Relaxed structures: Ti2PtAl3

Shear strain was applied to Ti2PtAl3 between [100] and [010]. The strain is the decrease of the right angle between them, in hundredths of a radian. Indices refer to the conventional cell of the ordered crystal (Cmmm). Only the atoms relaxed in the strained cells.

Ti2PtAl3 (Cmmm), relaxed in PBEsol (GPAW):
{"group": "Cmmm", "cell": {"a": 3.783, "b": 12.03, "c": 4.007}, "sites": [["Al", "2a", 0, 0, 0], ["Al", "4j", 0, 0.1622, 0.5], ["Pt", "2c", 0, 0.5, 0.5], ["Ti", "4i", 0, 0.3339, 0]]}

Ti2PtAl3 (Cmmm), +1.5% shear strain between [100] and [010], relaxed in r2SCAN (VASP):
{"group": "P2/m", "cell": {"a": 3.811, "b": 4.009, "c": 6.292, "beta": 106.77}, "sites": [["Al", "1a", 0, 0, 0], ["Al", "2n", 0.1616, 0.5, 0.3235], ["Pt", "1e", 0.5, 0.5, 0], ["Ti", "2m", 0.3349, 0, 0.6685]]}

Ti2PtAl3 (Cmmm), +1.5% shear strain between [100] and [010], relaxed in PBEsol (GPAW):
{"group": "P2/m", "cell": {"a": 3.783, "b": 4.007, "c": 6.278, "beta": 106.67}, "sites": [["Al", "1a", 0, 0, 0], ["Al", "2n", 0.162, 0.5, 0.3244], ["Pt", "1e", 0.5, 0.5, 0], ["Ti", "2m", 0.3345, 0, 0.6677]]}

Ti2PtAl3 (Cmmm), +3% shear strain between [100] and [010], relaxed in r2SCAN (VASP):
{"group": "P2/m", "cell": {"a": 3.811, "b": 4.009, "c": 6.266, "beta": 105.98}, "sites": [["Al", "1a", 0, 0, 0], ["Al", "2n", 0.1614, 0.5, 0.3235], ["Pt", "1e", 0.5, 0.5, 0], ["Ti", "2m", 0.3355, 0, 0.6685]]}

Ti2PtAl3 (Cmmm), +3% shear strain between [100] and [010], relaxed in PBEsol (GPAW):
{"group": "P2/m", "cell": {"a": 3.784, "b": 4.007, "c": 6.252, "beta": 105.89}, "sites": [["Al", "1a", 0, 0, 0], ["Al", "2n", 0.1619, 0.5, 0.3245], ["Pt", "1e", 0.5, 0.5, 0], ["Ti", "2m", 0.3351, 0, 0.6676]]}

Ti2PtAl3 (Cmmm), +4.5% shear strain between [100] and [010], relaxed in r2SCAN (VASP):
{"group": "P2/m", "cell": {"a": 3.812, "b": 4.009, "c": 6.239, "beta": 105.19}, "sites": [["Al", "1a", 0, 0, 0], ["Al", "2n", 0.1612, 0.5, 0.3236], ["Pt", "1e", 0.5, 0.5, 0], ["Ti", "2m", 0.336, 0, 0.6684]]}

Ti2PtAl3 (Cmmm), +4.5% shear strain between [100] and [010], relaxed in PBEsol (GPAW):
{"group": "P2/m", "cell": {"a": 3.784, "b": 4.007, "c": 6.225, "beta": 105.1}, "sites": [["Al", "1a", 0, 0, 0], ["Al", "2n", 0.1617, 0.5, 0.3245], ["Pt", "1e", 0.5, 0.5, 0], ["Ti", "2m", 0.3357, 0, 0.6675]]}
